Relaxed surfaces of Bi4Te5S (Cm)

Miller indices refer to the conventional cell with roughly a = 21.5 Å, b = 4.4 Å, c = 7.6 Å, beta = 96.8°. A slab's termination, or an adsorbate's site, needn't be the most stable one. Unless it was free, the lattice is the bulk crystal's, which may come from another functional.

A (100) slab (8 Bi, 2 S and 10 Te atoms), relaxed in r2SCAN+rVV10 with the first 8 atoms held:
20
Lattice="4.3349 0 0 0 7.4901 0 0 0 32.428" pbc="T T F"
Bi 2.167 3.731 13.043
Bi 0 7.461 13.143
Te 2.167 1.26 14.844
Te 0 4.925 14.821
Te 2.167 6.191 17.583
S 0 2.439 17.993
Bi 0 0.034 19.266
Bi 2.167 3.619 19.32
Te 0 7.477 7.216
S 2.167 3.728 7.681
Bi 2.167 1.308 8.9
Bi 0 4.92 8.974
Te 0 2.452 11.045
Te 2.167 6.234 10.988
Te 0 4.933 21.321
Te 2.167 1.177 21.412
Bi 0 2.448 23.423
Bi 2.167 6.165 23.465
Te 2.167 3.675 25.19
Te 0 7.424 25.176

A (010) slab (20 Bi, 5 S and 25 Te atoms), relaxed in r2SCAN+rVV10 with the first 10 atoms held:
50
Lattice="7.4901 0 0 -2.5742 20.707 0 0 0 23.1298" pbc="T T F"
Te 5.028 2.004 11.565
Bi 2.545 4.116 11.565
Te 0.009 5.795 11.565
S 5.013 8.966 11.565
Bi 2.608 10.24 11.565
Te 0.029 12.286 11.565
Bi 5.019 14.369 11.565
Te 2.547 16.171 11.565
Te -0.012 18.91 11.565
Bi 4.906 20.647 11.565
Te 0.033 5.616 7.128
Te 2.484 15.981 7.127
Te 5.098 1.954 7.204
Te 0.025 18.989 7.19
Te 0.043 12.263 7.27
Bi 4.898 14.36 7.344
Bi 2.442 4.053 7.38
Bi 2.812 10.149 7.404
Bi -2.426 20.496 7.527
S 4.974 8.845 7.555
Bi 6.241 3.951 9.226
Te 3.761 12.343 9.243
Bi 1.18 14.392 9.243
Te 1.401 1.926 9.286
Bi -1.184 10.332 9.316
Bi 1.393 20.632 9.256
Te 3.817 5.761 9.374
Te 1.345 8.542 9.414
Te -1.329 16.101 9.377
S 3.842 19.266 9.501
S 3.842 19.266 13.629
Te 1.345 8.542 13.716
Te 1.401 1.926 13.844
Te 3.817 5.761 13.756
Bi -1.184 10.332 13.814
Te -1.329 16.101 13.753
Bi 6.241 3.951 13.903
Te 3.761 12.343 13.887
Bi 1.18 14.392 13.886
Bi 1.393 20.632 13.874
S 4.974 8.845 15.575
Bi -2.426 20.496 15.603
Bi 2.442 4.053 15.75
Bi 2.812 10.149 15.726
Bi 4.898 14.36 15.786
Te 5.098 1.954 15.926
Te 0.043 12.263 15.859
Te 0.025 18.989 15.94
Te 0.033 5.616 16.001
Te 2.484 15.981 16.002

A (40-1) slab (12 Bi, 3 S and 15 Te atoms), relaxed in r2SCAN+rVV10 with the first 13 atoms held:
30
Lattice="4.3349 0 0 2.1675 17.1667 0 0 0 28.4999" pbc="T T F"
Te 2.167 7.69 11.747
Bi 4.335 0.044 11.888
S 2.167 1.786 12.235
Bi 4.335 9.715 12.446
Te 2.167 11.948 13.28
Te 4.335 4.625 14.035
Bi 4.335 14.129 14.286
Bi 2.167 6.68 14.615
Te 2.167 16.206 14.825
Te 4.335 8.977 15.616
Te 2.167 1.715 16.265
Bi 2.167 11.236 16.406
S 4.335 12.978 16.752
Te 2.167 13.668 7.309
Bi 4.335 15.761 8.212
Te 4.335 0.758 8.725
Te 4.335 10.52 9.483
Bi 2.167 3.037 9.902
Bi 2.167 12.548 10.019
Te 4.335 4.98 10.346
Te 4.335 14.914 11.037
Bi 4.335 3.712 17.063
Te 2.167 6.042 17.845
Te 2.167 15.701 18.569
Bi 4.335 8.322 18.888
Bi 2.167 0.463 18.979
Te 2.167 10.399 19.384
Te 4.335 3.02 20.144
Bi 2.167 5.222 20.66
S 4.335 7.037 21.149

A (20-1) slab (8 Bi, 2 S and 10 Te atoms), relaxed in r2SCAN+rVV10 with the first 10 atoms held:
20
Lattice="4.3349 0 0 2.1675 12.0695 0 0 0 24.4876" pbc="T T F"
S 2.167 5.651 10.226
Bi 4.335 3.906 10.556
Bi 2.167 11.08 10.601
Te 2.167 1.516 10.669
Te 4.335 8.958 10.832
Te 4.335 4.074 13.655
Te 2.167 11.616 13.816
Bi 2.167 1.945 13.933
Bi 4.335 9.233 13.879
Te 2.167 7.094 13.989
Te 4.335 3.443 7.348
Te 4.332 7.987 7.392
Bi 2.166 6.004 7.612
Bi 2.169 1.268 7.718
Te 2.171 11.062 7.669
S 2.168 1.743 16.493
Bi 2.167 11.905 16.762
Bi 2.168 6.948 16.969
Te 4.334 9.731 17.094
Te 4.336 5.004 17.279
